Relaxed point defects in CsIrS2O8 (P-1)

Each is one defect in a periodic cell, named by the atoms that it adds and removes. Nearby atoms may have rearranged, and its site needn't be the most stable one. Unless it was free, the lattice is the bulk crystal's, which may come from another functional.

One Ir vacancy (Cs4Ir3O32S8, charge -3), loosely relaxed in r2SCAN:
47
Lattice="-9.66 -0.0946 -0.1573 -4.3198 -8.7929 0.1322 -4.6474 2.8044 8.2888" pbc="T T T"
Cs -8.32 -2.267 -0.085
Cs -3.494 -2.225 -0.005
O -12.934 -8.165 1.245
O -11.02 -4.064 1.278
O -6.048 -3.787 1.32
O -8.567 -8.044 1.492
O -2.209 -0.11 2.203
O -9.141 -4.879 2.518
S -10.29 -3.859 2.526
O -6.846 -0.179 2.456
S -8.136 0.649 2.497
S -3.368 0.687 2.521
O -4.233 -4.549 2.625
S -5.468 -3.692 2.644
O -9.727 -2.546 2.636
O -11.964 -6.723 2.92
O -5.008 -2.297 2.92
O -7.181 -6.709 3.003
O -9.035 0.203 3.493
O -11.136 -4.147 3.721
O -6.356 -4.071 3.734
O -4.099 0.225 3.736
Ir -12.804 -5.269 4.121
Ir -5.821 -0.823 4.135
Ir -7.973 -5.218 4.204
O -14.477 -6.381 4.532
O -7.545 -1.864 4.534
O -12.267 -1.937 4.613
O -9.598 -6.363 4.675
O -13.647 -3.807 5.326
O -6.633 0.656 5.347
O -8.772 -3.73 5.406
O -11.567 0.808 5.477
S -13.162 -2.382 5.614
S -15.324 -6.672 5.725
O -16.475 -5.654 5.736
O -14.455 -1.56 5.656
S -10.492 -6.743 5.76
O -11.723 -5.882 5.786
S -8.27 -2.33 5.75
O -9.431 -1.539 6.074
O -7.386 -2.387 6.908
O -14.594 -6.469 6.975
O -12.682 -2.354 6.997
O -5.595 2.136 6.953
Cs -15.13 -3.867 8.265
Cs -10.307 -3.816 8.345

One Ir vacancy (Cs4Ir3O32S8, charge -2, atomic moments summing to 1 μB), loosely relaxed in r2SCAN:
47
Lattice="-9.66 -0.0946 -0.1573 -4.3198 -8.7929 0.1322 -4.6474 2.8044 8.2888" pbc="T T T"
Cs -8.323 -2.269 -0.086
O -12.917 -8.191 1.285
O -11.025 -4.056 1.313
O -6.045 -3.793 1.332
O -8.591 -8.049 1.516
O -2.226 -0.127 2.233
O -9.141 -4.856 2.541
O -6.822 -0.149 2.499
S -8.139 0.655 2.536
S -3.38 0.678 2.528
O -4.228 -4.544 2.635
S -10.295 -3.838 2.552
S -5.469 -3.694 2.653
O -9.757 -2.522 2.691
O -11.993 -6.698 2.916
O -5.018 -2.293 2.928
O -7.192 -6.724 3.022
O -9.026 0.198 3.538
O -6.362 -4.075 3.744
O -11.141 -4.174 3.753
O -4.13 0.226 3.754
Ir -12.809 -5.266 4.125
Ir -5.821 -0.821 4.135
Ir -7.977 -5.219 4.204
O -14.474 -6.356 4.497
O -7.511 -1.868 4.515
O -12.275 -1.935 4.572
O -9.593 -6.36 4.664
O -13.621 -3.832 5.333
O -6.623 0.651 5.341
O -8.761 -3.713 5.386
O -11.538 0.783 5.423
S -13.159 -2.39 5.576
O -14.478 -1.589 5.612
S -15.32 -6.694 5.697
O -16.474 -5.676 5.71
S -8.256 -2.32 5.744
S -10.488 -6.743 5.753
O -11.727 -5.89 5.771
O -9.412 -1.518 6.041
O -14.591 -6.478 6.937
O -7.362 -2.382 6.886
O -5.593 2.143 6.943
O -12.698 -2.331 6.959
Cs -15.132 -3.862 8.266
Cs -10.304 -3.817 8.345
Cs -8.14 0.58 8.281

One interstitial O atom (Cs4Ir4O33S8, charge -2), loosely relaxed in r2SCAN:
49
Lattice="-9.66 -0.0946 -0.1573 -4.3198 -8.7929 0.1322 -4.6474 2.8044 8.2888" pbc="T T T"
Cs -8.328 -2.268 -0.038
Cs -5.622 -6.633 0.127
Cs -3.417 -2.142 0.187
O -7.818 -8.185 1.045
O -13.048 -8.188 1.275
O -10.892 -3.975 1.306
O -6.133 -3.876 1.401
O -9.324 -7.125 2.379
S -8.024 -7.825 2.5
O -6.995 -0.255 2.454
O -2.003 -0.034 2.487
S -8.181 0.668 2.481
O -4.229 -4.56 2.644
O -8.945 -4.426 2.593
S -10.275 -3.75 2.596
S -5.487 -3.725 2.683
O -9.981 -2.298 2.771
O -12.019 -6.738 2.92
O -5.045 -2.318 2.886
O -7.116 -6.646 3.091
O -4.06 -0.073 3.484
O -9.094 0.307 3.563
O -11.076 -4.224 3.739
O -6.307 -4.072 3.848
Ir -10.766 -0.799 3.961
Ir -12.796 -5.267 4.142
Ir -5.843 -0.807 4.077
Ir -7.956 -5.183 4.244
O -12.316 -2.042 4.415
O -14.487 -6.33 4.575
O -7.596 -1.861 4.573
O -9.569 -6.321 4.77
O -11.541 0.648 5.202
O -13.614 -3.785 5.344
O -6.658 0.664 5.276
O -8.782 -3.699 5.531
S -13.168 -2.36 5.552
O -14.411 -1.515 5.577
S -15.353 -6.786 5.667
S -8.401 -2.261 5.735
S -10.504 -6.758 5.781
O -16.569 -5.902 5.762
O -11.741 -5.885 5.811
O -9.661 -1.476 5.774
O -10.405 2.026 6.839
O -12.555 -2.218 6.854
O -7.707 -2.111 7.004
O -5.66 2.037 7
Cs -15.118 -3.909 8.183

One interstitial O atom (Cs4Ir4O33S8, charge -3, atomic moments summing to 1 μB), loosely relaxed in r2SCAN:
49
Lattice="-9.66 -0.0946 -0.1573 -4.3198 -8.7929 0.1322 -4.6474 2.8044 8.2888" pbc="T T T"
Cs -5.556 -6.739 0.361
Cs -3.192 -1.999 0.559
O -8.777 0.14 0.971
O -8.072 -7.96 1.078
O -10.714 -4.1 1.306
O -6.104 -3.844 1.435
S -8.221 0.471 2.273
S -8.42 -7.531 2.433
O -9.677 -6.837 2.376
O -6.977 -0.407 2.372
O -1.821 -0.212 2.376
O -12.222 -6.904 2.454
S -10.161 -3.803 2.611
O -4.2 -4.512 2.668
O -8.795 -4.399 2.688
S -5.457 -3.7 2.719
O -9.894 -2.343 2.724
O -5.046 -2.285 2.944
O -7.326 -6.597 2.967
O -4.207 0.135 3.298
O -9.053 0.169 3.449
O -10.977 -4.241 3.741
O -6.275 -4.074 3.876
Ir -10.713 -0.898 3.898
Ir -5.87 -0.745 4.078
Ir -12.742 -5.261 4.163
Ir -7.903 -5.171 4.352
O -12.377 -2.025 4.373
O -14.458 -6.362 4.557
O -7.514 -1.876 4.708
O -9.472 -6.356 4.905
O -11.529 0.592 5.083
O -6.738 0.745 5.215
O -13.876 -3.517 5.443
S -15.295 -6.889 5.63
S -13.221 -2.218 5.568
O -14.31 -1.153 5.594
S -10.509 -6.751 5.844
O -16.51 -5.997 5.823
O -8.585 -3.727 5.765
O -9.647 -1.548 5.814
O -11.667 -5.802 5.865
S -8.345 -2.231 5.869
O -12.496 -2.114 6.821
O -10.324 1.842 6.79
O -7.706 -1.954 7.149
O -5.693 1.943 7.069
Cs -15.356 -4.006 8.009
Cs -12.921 0.383 8.168

One interstitial Cs atom (Cs5Ir4O32S8, charge +1), loosely relaxed in r2SCAN:
49
Lattice="-9.66 -0.0946 -0.1573 -4.3198 -8.7929 0.1322 -4.6474 2.8044 8.2888" pbc="T T T"
Cs -10.353 -6.432 0.014
Cs -5.502 -6.504 0.278
Cs -6.391 -1.212 0.532
O -11.029 -3.83 1.43
O -8.726 0.14 1.391
O -6.309 -3.796 1.514
O -4.035 0.44 1.477
O -12.443 -6.633 2.596
O -9.099 -4.552 2.576
O -4.297 -4.404 2.579
S -8.202 0.675 2.625
S -10.344 -3.716 2.699
S -5.577 -3.64 2.747
O -2.04 -0.073 2.652
S -3.338 0.688 2.719
O -6.775 0.252 2.806
O -9.874 -2.322 2.949
O -7.301 -6.657 2.967
O -5.143 -2.216 2.969
O -11.167 -4.147 3.835
O -8.943 0.301 3.836
O -6.325 -4.052 3.939
O -4.079 0.314 3.94
Ir -12.893 -5.239 4.004
O -14.618 -6.329 4.185
Ir -8.015 -5.17 4.208
Ir -10.63 -0.817 4.15
Ir -5.784 -0.757 4.284
O -12.314 -1.937 4.45
O -9.712 -6.28 4.488
O -7.495 -1.835 4.57
O -13.523 -3.828 5.326
O -11.345 0.7 5.344
O -8.784 -3.68 5.41
S -15.254 -6.646 5.479
O -11.857 -6.011 5.609
S -13.094 -2.432 5.589
O -6.353 0.69 5.613
S -10.497 -6.596 5.689
O -16.54 -5.889 5.673
S -8.317 -2.291 5.705
O -14.397 -1.66 5.69
O -9.566 -1.451 5.805
O -14.386 -6.34 6.579
O -9.903 -6.19 6.938
O -12.451 -2.311 6.874
O -7.656 -2.212 6.988
Cs -13.865 0.233 7.79
Cs -7.85 0.55 8.244

One interstitial Ir atom (Cs4Ir5O32S8, charge +3), loosely relaxed in r2SCAN:
49
Lattice="-9.66 -0.0946 -0.1573 -4.3198 -8.7929 0.1322 -4.6474 2.8044 8.2888" pbc="T T T"
Cs -3.589 -2.272 0.026
O -12.999 -8.282 1.27
O -11.03 -3.959 1.268
O -6.244 -3.811 1.558
O -8.387 -7.858 1.725
Ir -10.076 -6.819 2.471
O -9.174 -4.83 2.513
S -10.399 -3.796 2.541
O -2.102 -0.175 2.47
O -6.684 0.131 2.51
S -8.192 0.675 2.458
O -4.267 -4.54 2.672
O -12.122 -6.607 2.832
S -5.515 -3.701 2.785
O -9.816 -2.453 2.771
S -3.209 0.739 2.809
O -5.006 -2.307 3.034
O -6.942 -6.726 3.239
O -8.942 0.186 3.571
O -11.188 -4.138 3.727
O -4.011 0.268 3.943
O -6.264 -4.112 4.005
Ir -10.635 -0.92 3.999
Ir -12.849 -5.221 4.142
Ir -7.924 -5.237 4.226
Ir -5.769 -0.82 4.182
O -9.682 -6.326 4.432
O -12.308 -1.985 4.417
O -7.505 -1.868 4.372
O -14.415 -6.433 4.519
O -11.391 0.549 5.23
O -8.795 -3.701 5.265
O -6.672 0.687 5.28
O -13.584 -3.786 5.353
S -8.319 -2.305 5.536
S -15.273 -6.836 5.648
S -13.115 -2.372 5.586
O -9.578 -1.478 5.63
S -10.533 -6.733 5.703
O -16.529 -5.976 5.701
O -14.407 -1.572 5.654
O -11.721 -5.852 5.768
O -5.393 2.222 6.717
O -7.654 -2.179 6.802
O -10.357 2.071 6.818
O -12.484 -2.246 6.865
Cs -15.312 -3.894 7.819
Cs -12.98 0.449 8.117
Cs -10.298 -3.709 8.309

One interstitial Ir atom (Cs4Ir5O32S8, charge +2, atomic moments summing to 0.9 μB), loosely relaxed in r2SCAN:
49
Lattice="-9.66 -0.0946 -0.1573 -4.3198 -8.7929 0.1322 -4.6474 2.8044 8.2888" pbc="T T T"
Cs -3.538 -2.209 0.058
O -13.015 -8.28 1.256
O -11.015 -3.968 1.288
O -6.207 -3.809 1.526
O -8.362 -7.903 1.654
Ir -10.08 -6.882 2.361
O -2.089 -0.156 2.448
S -8.182 0.669 2.438
O -9.161 -4.845 2.536
O -6.715 0.068 2.469
S -10.373 -3.824 2.559
O -4.246 -4.525 2.672
O -12.112 -6.633 2.828
S -5.499 -3.692 2.77
O -9.792 -2.473 2.784
S -3.226 0.744 2.765
O -5.018 -2.286 3.007
O -6.984 -6.716 3.218
O -8.941 0.179 3.55
O -11.165 -4.146 3.749
O -4.018 0.254 3.896
O -6.267 -4.099 3.97
Ir -10.637 -0.915 3.965
Ir -12.825 -5.235 4.15
Ir -5.782 -0.795 4.179
Ir -7.934 -5.228 4.258
O -12.312 -1.979 4.373
O -7.509 -1.857 4.414
O -14.419 -6.434 4.511
O -9.636 -6.335 4.607
O -11.413 0.545 5.193
O -13.566 -3.769 5.336
O -8.779 -3.686 5.335
O -6.659 0.689 5.339
S -15.271 -6.853 5.634
S -13.101 -2.358 5.557
S -8.343 -2.271 5.566
O -14.386 -1.554 5.642
O -9.615 -1.464 5.615
O -16.517 -5.985 5.716
S -10.511 -6.719 5.778
O -11.729 -5.852 5.807
O -12.443 -2.221 6.823
O -7.718 -2.093 6.847
O -10.344 2.019 6.803
O -5.507 2.192 6.896
Cs -15.371 -3.898 7.694
Cs -12.988 0.451 8.128
Cs -10.316 -3.723 8.322

One interstitial S atom (Cs4Ir4O32S9, charge +2), loosely relaxed in r2SCAN:
49
Lattice="-9.66 -0.0946 -0.1573 -4.3198 -8.7929 0.1322 -4.6474 2.8044 8.2888" pbc="T T T"
Cs -5.744 -6.572 0.068
Cs -3.436 -2.134 0.141
O -10.778 -3.842 1.346
O -13.217 -8.363 1.413
O -8.221 -8.143 1.457
O -6.172 -3.852 1.522
S -10.48 -6.589 2.363
O -6.994 -0.389 2.488
S -8.246 0.366 2.538
O -2.025 -0.023 2.598
S -3.322 0.751 2.637
O -4.209 -4.525 2.672
O -8.895 -4.374 2.729
S -10.239 -3.669 2.664
S -5.479 -3.708 2.765
O -9.886 -2.225 2.874
O -11.975 -6.779 2.954
O -5.014 -2.297 2.993
O -7.261 -6.612 3.055
O -11.093 -4.093 3.793
O -9.004 0.228 3.756
O -4.144 0.277 3.765
O -6.247 -4.077 3.977
Ir -12.779 -5.246 4.123
Ir -10.7 -0.836 4.069
Ir -5.822 -0.833 4.149
Ir -7.927 -5.148 4.324
O -12.366 -1.938 4.332
O -14.465 -6.373 4.465
O -9.575 -6.267 4.634
O -7.528 -1.879 4.56
O -11.47 0.616 5.246
O -13.568 -3.775 5.262
O -6.634 0.719 5.253
S -13.126 -2.353 5.515
S -15.263 -6.8 5.634
O -8.648 -3.719 5.595
O -14.414 -1.554 5.603
O -16.524 -5.957 5.74
S -8.36 -2.243 5.722
O -9.687 -1.543 5.69
S -10.481 -6.707 5.754
O -11.703 -5.838 5.788
O -12.469 -2.233 6.779
O -10.267 2.073 6.762
O -5.512 2.151 6.893
O -7.781 -1.964 7.005
Cs -15.386 -3.919 7.635
Cs -12.931 0.437 8.149

One interstitial S atom (Cs4Ir4O32S9, charge +1, atomic moments summing to 0.7 μB), loosely relaxed in r2SCAN:
49
Lattice="-9.66 -0.0946 -0.1573 -4.3198 -8.7929 0.1322 -4.6474 2.8044 8.2888" pbc="T T T"
Cs -5.733 -6.582 0.063
Cs -3.441 -2.129 0.146
O -10.798 -3.82 1.331
O -13.217 -8.367 1.401
O -8.217 -8.095 1.437
O -6.135 -3.848 1.486
S -10.473 -6.65 2.29
O -7.024 -0.427 2.493
S -8.247 0.379 2.531
S -10.217 -3.67 2.641
O -2.045 -0.064 2.559
S -3.305 0.761 2.62
O -4.195 -4.534 2.665
O -8.886 -4.37 2.664
S -5.462 -3.71 2.746
O -11.969 -6.822 2.941
O -9.858 -2.233 2.881
O -5.005 -2.296 2.975
O -7.195 -6.632 3.074
O -9.017 0.253 3.743
O -4.16 0.296 3.73
O -11.065 -4.119 3.772
O -6.246 -4.079 3.939
Ir -12.764 -5.251 4.138
Ir -10.703 -0.827 4.059
Ir -5.826 -0.831 4.153
Ir -7.931 -5.15 4.316
O -12.357 -1.941 4.316
O -14.463 -6.357 4.516
O -7.525 -1.883 4.582
O -9.596 -6.276 4.722
O -11.504 0.635 5.239
O -13.563 -3.756 5.258
O -6.646 0.696 5.307
S -13.111 -2.342 5.505
O -8.687 -3.703 5.587
O -14.384 -1.526 5.609
S -15.287 -6.796 5.663
S -8.378 -2.239 5.73
O -9.681 -1.501 5.704
S -10.493 -6.721 5.807
O -16.525 -5.938 5.777
O -11.727 -5.856 5.831
O -12.439 -2.224 6.765
O -10.29 2.051 6.799
O -7.797 -1.972 7.021
O -5.585 2.117 6.986
Cs -15.36 -3.866 7.572
Cs -12.937 0.441 8.159

O in place of one Cs atom (Cs3Ir4O33S8, charge -1), loosely relaxed in r2SCAN:
48
Lattice="-9.66 -0.0946 -0.1573 -4.3198 -8.7929 0.1322 -4.6474 2.8044 8.2888" pbc="T T T"
O -12.588 -7.984 0.323
O -10.935 -3.792 1.341
O -6.089 -3.784 1.375
O -9.018 0.452 1.44
O -8.256 -8.222 1.455
O -6.926 -0.188 2.465
O -9.024 -4.552 2.551
O -4.199 -4.502 2.602
S -10.279 -3.729 2.613
O -2.046 -0.117 2.575
S -8.118 0.664 2.641
S -3.31 0.713 2.603
S -5.458 -3.677 2.666
O -12.006 -6.733 2.911
O -9.808 -2.331 2.92
O -5.01 -2.268 2.921
O -7.185 -6.668 2.987
O -11.097 -4.155 3.769
O -6.29 -4.081 3.804
O -8.937 0.272 3.784
O -4.138 0.325 3.762
Ir -12.81 -5.231 4.108
Ir -10.641 -0.841 4.076
Ir -5.803 -0.796 4.122
Ir -7.956 -5.186 4.204
O -14.498 -6.322 4.438
O -12.329 -1.949 4.352
O -7.483 -1.896 4.491
O -9.636 -6.283 4.597
O -11.471 0.66 5.205
O -13.602 -3.738 5.275
O -6.621 0.689 5.294
O -8.728 -3.709 5.419
S -13.132 -2.341 5.537
S -15.298 -6.735 5.614
O -14.375 -1.487 5.601
S -10.486 -6.701 5.718
O -16.545 -5.906 5.691
S -8.288 -2.295 5.665
O -9.568 -1.484 5.718
O -11.743 -5.872 5.76
O -10.287 2.125 6.733
O -12.44 -2.205 6.784
O -7.641 -2.133 6.929
O -5.565 2.172 6.89
Cs -12.942 0.626 8.174
Cs -10.249 -3.79 8.319
Cs -8.118 0.612 8.274

O in place of one Cs atom (Cs3Ir4O33S8, charge -3), loosely relaxed in r2SCAN:
48
Lattice="-9.66 -0.0946 -0.1573 -4.3198 -8.7929 0.1322 -4.6474 2.8044 8.2888" pbc="T T T"
Cs -5.119 -6.663 0.31
O -11.895 -7.876 0.863
O -6.147 -3.717 1.333
O -10.885 -3.641 1.297
O -8.267 -8.238 1.427
O -9.377 -0.133 1.571
S -8.155 0.577 2.114
O -9.06 -4.596 2.503
O -4.267 -4.486 2.533
O -6.847 -0.276 2.486
S -10.275 -3.702 2.6
S -5.511 -3.651 2.628
O -2.095 -0.086 2.606
S -3.353 0.715 2.591
O -12.285 -6.638 2.652
O -7.258 -6.641 2.946
O -5.045 -2.269 2.938
O -9.718 -2.391 3.021
O -11.156 -4.194 3.67
O -6.347 -4.099 3.745
O -8.831 0.325 3.729
O -4.21 0.359 3.734
Ir -12.868 -5.286 4.023
Ir -10.515 -0.771 4.046
Ir -8.025 -5.187 4.183
Ir -5.845 -0.797 4.154
O -14.598 -6.268 4.381
O -12.293 -1.915 4.417
O -9.706 -6.279 4.581
O -7.436 -1.978 4.567
O -11.446 0.673 5.181
O -13.575 -3.718 5.323
O -6.564 0.664 5.417
O -8.781 -3.705 5.462
S -15.327 -6.711 5.573
S -13.09 -2.334 5.586
S -10.546 -6.687 5.715
O -16.61 -5.924 5.682
O -11.835 -5.931 5.696
S -8.294 -2.298 5.706
O -14.311 -1.453 5.69
O -9.509 -1.414 5.73
O -10.295 2.182 6.68
O -12.37 -2.238 6.835
O -5.63 2.314 6.884
O -7.675 -2.175 6.999
Cs -12.915 0.711 8.13
Cs -8.158 0.666 8.265

O in place of one Cs atom (Cs3Ir4O33S8, charge -2, atomic moments summing to 0.9 μB), loosely relaxed in r2SCAN:
48
Lattice="-9.66 -0.0946 -0.1573 -4.3198 -8.7929 0.1322 -4.6474 2.8044 8.2888" pbc="T T T"
Cs -3.376 -2.148 0.081
O -9.067 -0.723 1.226
O -8.207 -8.066 1.321
O -5.95 -3.896 1.328
O -11.008 -3.813 1.495
O -12.796 -7.257 1.561
S -8.399 0.242 2.066
O -6.952 -0.184 2.303
O -2.095 -0.092 2.481
S -3.329 0.785 2.51
O -9.053 -4.598 2.615
S -5.397 -3.669 2.647
O -4.095 -4.403 2.694
S -10.284 -3.738 2.726
O -5.091 -2.209 2.809
O -7.164 -6.623 2.975
O -9.753 -2.377 3.003
O -11.631 -6.398 3.287
O -9.022 0.243 3.451
O -4.225 0.382 3.596
O -6.282 -4.062 3.746
O -11.052 -4.036 3.959
Ir -10.674 -0.83 3.962
Ir -5.891 -0.725 4.026
Ir -12.698 -5.163 4.207
Ir -7.921 -5.165 4.235
O -12.429 -1.896 4.332
O -14.389 -6.318 4.452
O -7.498 -1.875 4.478
O -9.544 -6.285 4.74
O -11.502 0.707 5.056
O -13.827 -3.644 5.226
O -6.651 0.709 5.304
O -8.679 -3.682 5.479
S -13.26 -2.311 5.485
S -15.238 -6.75 5.567
S -8.318 -2.231 5.644
O -9.609 -1.448 5.634
O -16.443 -5.857 5.7
O -4.766 -1.254 5.732
S -10.471 -6.718 5.783
O -11.675 -5.81 5.885
O -12.518 -2.299 6.721
O -10.256 1.982 6.709
O -7.713 -2.011 6.926
O -5.56 2.068 6.972
Cs -12.732 0.241 7.904
Cs -10.167 -3.878 8.327

O in place of one S atom (Cs4Ir4O33S7, charge +2, atomic moments summing to 1.9 μB), loosely relaxed in r2SCAN:
48
Lattice="-9.66 -0.0946 -0.1573 -4.3198 -8.7929 0.1322 -4.6474 2.8044 8.2888" pbc="T T T"
Cs -8.051 -2.393 -0.028
O -5.885 -3.79 1.229
O -11.044 -3.872 1.345
O -13.078 -8.179 1.412
O -8.374 -8.295 1.454
O -9.086 -4.597 2.476
O -2.128 -0.168 2.548
O -6.889 -0.144 2.509
S -10.362 -3.763 2.597
S -5.404 -3.674 2.577
S -3.387 0.643 2.579
S -8.164 0.678 2.579
O -4.117 -4.438 2.66
O -7.252 -6.724 2.94
O -9.883 -2.376 2.873
O -5.092 -2.242 2.883
O -11.989 -6.719 3.027
O -6.342 -4.171 3.586
O -9 0.247 3.704
O -11.118 -4.222 3.792
O -4.203 0.286 3.776
Ir -10.68 -0.871 4.014
Ir -8.047 -5.254 4.103
Ir -5.88 -0.787 4.137
Ir -12.81 -5.286 4.181
O -12.36 -1.992 4.34
O -14.522 -6.332 4.384
O -7.477 -1.977 4.367
O -9.441 -6.212 4.602
O -13.719 -3.779 5.177
O -6.567 0.416 5.242
O -11.481 0.651 5.158
O -8.78 -3.737 5.281
S -15.353 -6.745 5.55
S -13.183 -2.395 5.487
S -8.307 -2.343 5.557
O -14.439 -1.57 5.575
O -9.544 -1.49 5.622
O -12.089 -5.923 5.67
O -6.943 -5.796 5.731
O -10.4 2.196 6.693
O -12.542 -2.346 6.766
O -7.628 -2.239 6.812
O -5.608 2.2 6.924
Cs -8.193 0.573 8.037
O -5.455 2.141 8.145
Cs -15.156 -3.843 8.258
Cs -10.31 -3.654 8.298

O in place of one S atom (Cs4Ir4O33S7, charge -2, atomic moments summing to 1.7 μB), loosely relaxed in r2SCAN:
48
Lattice="-9.66 -0.0946 -0.1573 -4.3198 -8.7929 0.1322 -4.6474 2.8044 8.2888" pbc="T T T"
Cs -10.473 -6.545 0.054
Cs -8.167 -2.296 0.054
O -5.957 -3.888 1.173
O -13.078 -8.181 1.443
O -11.066 -3.797 1.36
O -8.295 -8.213 1.456
O -9.105 -4.512 2.471
O -4.087 -4.453 2.51
S -5.359 -3.684 2.482
O -6.874 -0.139 2.521
S -10.373 -3.7 2.615
O -2.071 -0.099 2.565
S -8.116 0.706 2.602
S -3.338 0.724 2.612
O -5.034 -2.227 2.669
O -9.895 -2.293 2.867
O -11.98 -6.701 3.019
O -7.213 -6.658 2.958
O -6.223 -4.085 3.591
O -8.959 0.276 3.734
O -11.126 -4.12 3.801
O -4.149 0.337 3.766
Ir -8.022 -5.156 4.113
Ir -10.661 -0.806 4.072
Ir -12.809 -5.228 4.195
Ir -5.797 -0.818 4.153
O -12.345 -1.922 4.429
O -14.514 -6.312 4.54
O -7.467 -1.927 4.49
O -9.576 -6.068 4.638
O -13.669 -3.73 5.273
O -8.836 -3.672 5.309
O -11.466 0.67 5.298
O -6.462 0.486 5.454
S -15.393 -6.687 5.649
S -13.168 -2.358 5.573
S -8.32 -2.312 5.619
O -14.41 -1.541 5.663
O -9.544 -1.427 5.708
O -6.991 -5.774 5.78
O -12.11 -5.816 5.855
O -5.261 1.105 6.163
O -12.493 -2.293 6.847
O -10.533 2.271 6.847
O -7.685 -2.272 6.912
O -5.631 1.456 7.424
Cs -10.369 -4.464 7.815
Cs -8.25 0.633 8

O in place of one S atom (Cs4Ir4O33S7, charge -4), loosely relaxed in r2SCAN:
48
Lattice="-9.66 -0.0946 -0.1573 -4.3198 -8.7929 0.1322 -4.6474 2.8044 8.2888" pbc="T T T"
Cs -10.394 -6.616 0.013
Cs -8.221 -2.281 0.033
O -5.907 -3.946 1.066
O -8.272 -8.189 1.447
O -13 -7.971 1.41
O -11.078 -3.944 1.398
S -5.33 -3.737 2.385
O -9.129 -4.622 2.517
O -4.075 -4.525 2.451
O -6.849 -0.089 2.453
S -10.384 -3.778 2.643
O -5.006 -2.282 2.578
O -2.073 -0.144 2.56
S -3.303 0.713 2.598
S -8.078 0.78 2.587
O -9.875 -2.38 2.853
O -7.152 -6.685 2.975
O -11.92 -6.678 3.153
O -6.233 -4.115 3.475
O -8.945 0.257 3.652
O -4.148 0.355 3.739
O -11.153 -4.114 3.843
Ir -7.999 -5.209 4.139
Ir -10.657 -0.844 4.051
Ir -5.784 -0.797 4.095
Ir -12.855 -5.203 4.26
O -7.456 -1.924 4.435
O -12.37 -1.938 4.466
O -14.513 -6.349 4.614
O -9.603 -6.028 4.752
O -13.821 -3.668 5.236
O -8.788 -3.675 5.298
O -11.487 0.645 5.308
O -6.471 0.619 5.304
S -13.244 -2.34 5.578
S -8.283 -2.313 5.583
S -15.403 -6.728 5.708
O -16.637 -5.866 5.668
O -14.436 -1.441 5.658
O -9.506 -1.436 5.688
O -5.525 1.384 5.887
O -12.304 -5.684 6.05
O -12.596 -2.318 6.868
O -7.606 -2.251 6.855
O -10.584 2.186 6.923
Cs -10.314 -4.691 7.671
Cs -8.039 0.737 7.885
O -5.573 1.515 8.174

O in place of one S atom (Cs4Ir4O33S7, charge +1, atomic moments summing to 2.7 μB), loosely relaxed in r2SCAN:
48
Lattice="-9.66 -0.0946 -0.1573 -4.3198 -8.7929 0.1322 -4.6474 2.8044 8.2888" pbc="T T T"
Cs -10.398 -6.71 0.01
Cs -5.429 -6.408 0.296
O -10.928 -3.87 1.323
O -6.066 -3.615 1.291
O -8.692 0.308 1.298
O -4.015 0.442 1.423
O -9.015 -4.626 2.506
O -4.193 -4.451 2.529
S -10.291 -3.79 2.608
S -5.443 -3.628 2.588
O -2.054 -0.189 2.613
O -6.78 -0.149 2.616
S -8.107 0.582 2.581
S -3.322 0.608 2.662
O -12.087 -6.755 2.824
O -9.817 -2.406 2.915
O -7.199 -6.752 2.984
O -5.014 -2.247 2.973
O -11.082 -4.282 3.747
O -6.317 -4.15 3.652
O -8.922 0.205 3.747
O -4.104 0.25 3.878
Ir -12.823 -5.309 4.069
Ir -10.61 -0.907 4.085
Ir -7.997 -5.282 4.151
Ir -5.792 -0.81 4.26
O -14.538 -6.373 4.365
O -12.278 -2.038 4.426
O -7.42 -1.979 4.474
O -9.391 -6.271 4.636
O -11.415 0.602 5.237
O -13.592 -3.851 5.272
O -8.736 -3.764 5.325
O -6.423 0.377 5.445
S -15.295 -6.773 5.567
O -12.087 -6.214 5.598
O -16.569 -5.939 5.62
S -13.085 -2.476 5.576
S -8.26 -2.379 5.636
O -14.348 -1.642 5.68
O -9.495 -1.528 5.707
O -10.961 -5.49 6.256
O -10.326 2.207 6.696
O -12.44 -2.393 6.856
O -7.595 -2.304 6.905
O -10.524 -6.179 7.261
Cs -13.32 0.568 7.887
Cs -8.184 0.573 8.13

O in place of one S atom (Cs4Ir4O33S7, charge -1, atomic moments summing to 2.6 μB), loosely relaxed in r2SCAN:
48
Lattice="-9.66 -0.0946 -0.1573 -4.3198 -8.7929 0.1322 -4.6474 2.8044 8.2888" pbc="T T T"
Cs -10.498 -6.572 0.028
Cs -8.139 -2.292 0.068
O -5.975 -3.935 1.222
O -13.104 -8.19 1.435
O -11.037 -3.814 1.36
O -8.295 -8.199 1.453
O -9.083 -4.529 2.481
S -5.393 -3.688 2.527
O -6.888 -0.126 2.514
O -4.088 -4.404 2.571
S -10.351 -3.714 2.619
O -2.078 -0.105 2.562
S -8.139 0.705 2.589
S -3.338 0.722 2.608
O -5.115 -2.22 2.686
O -9.879 -2.307 2.87
O -12.005 -6.687 2.987
O -7.197 -6.66 2.963
O -6.24 -4.102 3.648
O -8.968 0.282 3.733
O -11.101 -4.137 3.809
O -4.165 0.348 3.76
Ir -8.006 -5.174 4.119
Ir -10.663 -0.817 4.062
Ir -5.819 -0.805 4.146
Ir -12.79 -5.236 4.193
O -12.353 -1.927 4.4
O -14.499 -6.313 4.536
O -7.479 -1.927 4.472
O -9.501 -6.144 4.566
O -13.665 -3.74 5.253
O -8.802 -3.696 5.322
O -11.469 0.663 5.27
S -13.17 -2.356 5.548
O -6.491 0.492 5.451
S -15.375 -6.707 5.646
S -8.316 -2.314 5.615
O -14.421 -1.549 5.636
O -9.555 -1.455 5.696
O -11.989 -5.789 5.785
O -6.978 -5.793 5.793
O -5.302 1.101 6.169
O -12.5 -2.284 6.823
O -10.496 2.231 6.836
O -7.676 -2.25 6.902
O -5.663 1.584 7.357
Cs -10.4 -4.273 7.957
Cs -8.267 0.592 8.095
